Relaxed structures: Fm-3m PbF2(111) on F-43m CdSe(111)A

4 cells of PbF2(111) on 4 of CdSe(111)A, with [1-10] along [10-1]; the film is strained by +3.7% and +3.7% in the plane and −3.7% along its normal. The learned potential PET-MAD placed the film on the substrate, for up to three pairs of terminations. DFT then relaxed up to 6 Å on each side of the interface, with the rest of the substrate held and the rest of the film rigid, and the same atoms of each slab alone.

The interface (28 Cd, 48 F, 24 Pb and 28 Se atoms), relaxed in r2SCAN+rVV10:
128
Lattice="8.6421 0 0 -4.3211 7.4843 0 0 0 56" pbc="T T F"
Cd 6.511 1.247 6.838
Se -2.156 6.238 7.651
Se -0.074 2.449 7.88
Se 4.425 2.437 7.861
Se 2.169 6.333 7.859
Cd 2.185 3.738 8.549
Cd -2.152 3.948 8.846
Cd -4.14 7.378 8.847
Cd -0.165 7.38 8.839
Se 2.161 3.742 11.265
Se -2.161 3.747 11.466
Se -4.319 7.482 11.465
Se -0.003 7.481 11.461
Cd 2.161 1.247 12.281
Cd 6.482 1.247 12.281
Cd 0 4.989 12.281
Cd 4.321 4.989 12.281
Se 2.161 1.247 14.927
Se 6.482 1.247 14.927
Se 0 4.989 14.927
Se 4.321 4.989 14.927
Cd 0 2.495 15.809
Cd 4.321 2.495 15.809
Cd -2.16 6.237 15.809
Cd 2.16 6.237 15.809
Se 0 2.495 18.455
Se 4.321 2.495 18.455
Se -2.16 6.237 18.455
Se 2.16 6.237 18.455
Cd 0 0 19.337
Cd 4.321 0 19.337
Cd -2.16 3.742 19.337
Cd 2.161 3.742 19.337
Se 0 0 21.983
Se 4.321 0 21.983
Se -2.16 3.742 21.983
Se 2.161 3.742 21.983
Cd 2.161 1.247 22.865
Cd 6.482 1.247 22.865
Cd 0 4.989 22.865
Cd 4.321 4.989 22.865
Se 2.15 1.245 25.498
Se 6.483 1.243 25.497
Se -0.008 4.99 25.541
Se 4.315 4.998 25.498
Cd 4.319 2.494 26.316
Cd -0.003 2.476 26.417
Cd -2.18 6.245 26.419
Cd 2.17 6.243 26.417
Se 4.32 2.499 28.979
Se -0.004 2.242 29.059
Se -2.41 6.384 29.059
Se 2.379 6.371 29.058
Cd -2.018 3.84 29.324
Cd 2.017 3.828 29.322
Cd -0.012 7.318 29.323
F -2.157 3.756 31.639
F 2.144 3.756 31.638
F -0.006 7.48 31.637
F 8.634 0.008 32.252
Pb -0.007 2.446 32.342
Pb 4.313 2.502 32.334
Pb -2.221 6.276 32.344
Pb 2.199 6.271 32.344
F 2.231 1.3 33.114
F 6.397 1.303 33.113
F 4.317 4.908 33.113
F -0.005 4.996 33.141
F -0.008 2.487 34.777
F 4.313 2.504 34.789
F -2.18 6.251 34.778
F 2.165 6.251 34.778
Pb 2.154 1.257 35.581
Pb 6.471 1.257 35.581
Pb -0.008 4.998 35.555
Pb 4.311 4.996 35.581
F 4.313 0.008 36.347
F 8.634 0.008 36.347
F 2.152 3.75 36.347
F 6.473 3.75 36.347
F 2.154 1.256 38.082
F 6.475 1.256 38.082
F -0.007 4.998 38.082
F 4.314 4.998 38.082
Pb 4.313 0.01 38.852
Pb 8.634 0.01 38.852
Pb 2.153 3.752 38.852
Pb 6.474 3.752 38.852
F -0.008 2.503 39.623
F 4.313 2.503 39.623
F -2.169 6.245 39.623
F 2.152 6.245 39.623
F 4.314 0.008 41.357
F 8.635 0.008 41.357
F 2.154 3.75 41.357
F 6.475 3.75 41.357
Pb -0.008 2.504 42.128
Pb 4.313 2.504 42.128
Pb -2.168 6.247 42.128
Pb 2.153 6.247 42.128
F 2.152 1.256 42.898
F 6.473 1.256 42.898
F -0.008 4.998 42.898
F 4.313 4.998 42.898
F -0.007 2.503 44.632
F 4.314 2.503 44.632
F -2.168 6.245 44.632
F 2.154 6.245 44.632
Pb 2.146 1.262 45.428
Pb 6.467 1.262 45.428
Pb -0.014 5.005 45.428
Pb 4.307 5.005 45.428
F -0.007 0.012 46.303
F 4.314 0.012 46.303
F -2.168 3.754 46.303
F 2.153 3.754 46.303
F 2.167 1.264 47.828
F 6.488 1.264 47.828
F 0.006 5.006 47.828
F 4.328 5.006 47.828
Pb 4.297 0.012 48.675
Pb 8.618 0.012 48.675
Pb 2.136 3.754 48.675
Pb 6.457 3.754 48.675
F 0.004 2.515 49.137
F 4.325 2.515 49.137
F -2.157 6.257 49.137
F 2.164 6.257 49.137

The strained slab of Fm-3m PbF2(111) alone (48 F and 24 Pb atoms), relaxed in r2SCAN+rVV10:
72
Lattice="8.6421 0 0 -4.3211 7.4843 0 0 0 30.72" pbc="T T F"
F 0.006 0.01 6.766
F 4.327 0.013 6.767
F -2.155 3.753 6.77
F 2.168 3.753 6.767
Pb -0.026 2.501 7.209
Pb 4.294 2.502 7.208
Pb -2.187 6.242 7.208
Pb 2.133 6.244 7.208
F 2.174 1.259 8.036
F 6.493 1.258 8.036
F 0.012 5.002 8.036
F 4.334 5 8.036
F -0.006 2.502 9.567
F 4.314 2.507 9.566
F -2.168 6.246 9.566
F 2.155 6.247 9.566
Pb 2.155 1.257 10.434
Pb 6.475 1.258 10.433
Pb -0.006 5 10.433
Pb 4.315 5 10.434
F -0.006 0.009 11.217
F 4.315 0.009 11.217
F -2.166 3.752 11.217
F 2.155 3.752 11.217
F 2.156 1.257 12.951
F 6.477 1.257 12.951
F -0.005 4.999 12.951
F 4.316 4.999 12.951
Pb -0.005 0.011 13.722
Pb 4.316 0.011 13.722
Pb -2.166 3.753 13.722
Pb 2.155 3.753 13.722
F -0.006 2.504 14.492
F 4.315 2.504 14.492
F -2.166 6.246 14.492
F 2.155 6.246 14.492
F -0.005 0.009 16.226
F 4.316 0.009 16.226
F -2.165 3.752 16.226
F 2.156 3.752 16.226
Pb -0.005 2.506 16.997
Pb 4.316 2.506 16.997
Pb -2.166 6.248 16.997
Pb 2.155 6.248 16.997
F 2.155 1.257 17.767
F 6.476 1.257 17.767
F -0.006 4.999 17.767
F 4.315 4.999 17.767
F -0.005 2.504 19.501
F 4.316 2.504 19.501
F -2.165 6.246 19.501
F 2.156 6.246 19.501
Pb 2.148 1.264 20.297
Pb 6.47 1.264 20.297
Pb -0.012 5.006 20.297
Pb 4.309 5.006 20.297
F -0.005 0.013 21.172
F 4.316 0.013 21.172
F -2.165 3.755 21.172
F 2.156 3.755 21.172
F 2.169 1.265 22.697
F 6.49 1.265 22.697
F 0.009 5.007 22.697
F 4.33 5.007 22.697
Pb 4.299 0.013 23.545
Pb 8.62 0.013 23.545
Pb 2.139 3.755 23.545
Pb 6.46 3.755 23.545
F 0.006 2.516 24.006
F 4.327 2.516 24.006
F -2.154 6.258 24.006
F 2.167 6.258 24.006

The interface (28 Cd, 48 F, 24 Pb and 28 Se atoms), relaxed in r2SCAN+rVV10:
128
Lattice="8.6421 0 0 -4.3211 7.4843 0 0 0 56" pbc="T T F"
Se 4.333 2.441 6.737
Se -2.095 6.274 6.741
Se 2.122 6.269 6.741
Cd 4.337 0.007 7.809
Cd 2.609 3.998 7.835
Cd 6.061 3.998 7.828
Cd 4.332 6.992 7.829
Se 0.007 0.017 10.42
Se -2.147 3.741 10.422
Se 2.156 3.742 10.424
Se 4.327 0.004 10.466
Cd 2.181 1.246 11.313
Cd 6.475 1.244 11.311
Cd 0.003 5.009 11.312
Cd 4.327 4.996 11.326
Se 2.161 1.247 13.962
Se 6.482 1.247 13.962
Se 0 4.989 13.962
Se 4.321 4.989 13.962
Cd 0 2.495 14.844
Cd 4.321 2.495 14.844
Cd -2.16 6.237 14.844
Cd 2.16 6.237 14.844
Se 0 2.495 17.49
Se 4.321 2.495 17.49
Se -2.16 6.237 17.49
Se 2.16 6.237 17.49
Cd 0 0 18.372
Cd 4.321 0 18.372
Cd -2.16 3.742 18.372
Cd 2.161 3.742 18.372
Se 0 0 21.018
Se 4.321 0 21.018
Se -2.16 3.742 21.018
Se 2.161 3.742 21.018
Cd 2.161 1.247 21.9
Cd 6.482 1.247 21.9
Cd 0 4.989 21.9
Cd 4.321 4.989 21.9
Se 2.161 1.247 24.546
Se 6.482 1.247 24.546
Se 0 4.989 24.546
Se 4.321 4.989 24.546
Cd 2.165 6.247 25.295
Cd -0.003 2.477 25.408
Cd -2.161 6.245 25.445
Cd 4.322 2.484 25.547
Se 2.281 6.287 27.885
Se -0.04 2.44 28.043
Se -2.069 6.234 28.112
Se 4.282 2.373 28.244
Cd 2.142 3.799 28.813
Cd -4.249 7.445 28.839
Cd 6.479 3.732 28.928
Cd 0.17 7.221 29.17
Se 0.666 4.846 30.727
F 4.216 7.183 31.036
F 5.992 3.965 31.071
F 4.535 0.467 31.283
Pb -2.298 6.136 32.306
Pb 4.29 2.568 32.407
Pb 2.286 6.443 32.481
Pb 0.059 2.724 32.615
F 2.213 1.359 33.062
F 4.34 5.197 33.064
F 6.247 1.577 33.153
F -1.284 4.414 33.505
F 1.545 4.221 33.639
F -2.429 6.536 34.66
F 4.267 2.641 34.784
F 2.168 6.473 34.998
F -0.028 2.521 35.057
Pb 2.149 1.325 35.632
Pb 0.118 4.971 35.615
Pb 6.406 1.403 35.715
Pb 4.303 5.149 35.675
F -0.038 0.137 36.434
F 4.283 0.137 36.434
F -2.199 3.88 36.434
F 2.122 3.88 36.434
F 2.123 1.385 38.168
F 6.444 1.385 38.168
F -0.037 5.127 38.168
F 4.284 5.127 38.168
Pb -0.038 0.139 38.939
Pb 4.283 0.139 38.939
Pb -2.198 3.881 38.939
Pb 2.123 3.881 38.939
F -0.038 2.632 39.709
F 4.283 2.632 39.709
F -2.199 6.374 39.709
F 2.122 6.374 39.709
F -0.037 0.137 41.444
F 4.284 0.137 41.444
F -2.198 3.88 41.444
F 2.123 3.88 41.444
Pb -0.038 2.634 42.214
Pb 4.283 2.634 42.214
Pb -2.198 6.376 42.214
Pb 2.123 6.376 42.214
F 2.122 1.385 42.985
F 6.443 1.385 42.985
F -0.038 5.127 42.985
F 4.283 5.127 42.985
F -0.037 2.632 44.719
F 4.284 2.632 44.719
F -2.198 6.374 44.719
F 2.123 6.374 44.719
Pb 2.116 1.392 45.514
Pb 6.437 1.392 45.514
Pb -0.045 5.134 45.514
Pb 4.276 5.134 45.514
F -0.037 0.141 46.389
F 4.284 0.141 46.389
F -2.198 3.883 46.389
F 2.123 3.883 46.389
F 2.137 1.393 47.914
F 6.458 1.393 47.914
F -0.024 5.135 47.914
F 4.297 5.135 47.914
Pb -0.055 0.141 48.762
Pb 4.266 0.141 48.762
Pb -2.215 3.883 48.762
Pb 2.106 3.883 48.762
F -0.026 2.644 49.223
F 4.295 2.644 49.223
F -2.187 6.386 49.223
F 2.134 6.386 49.223
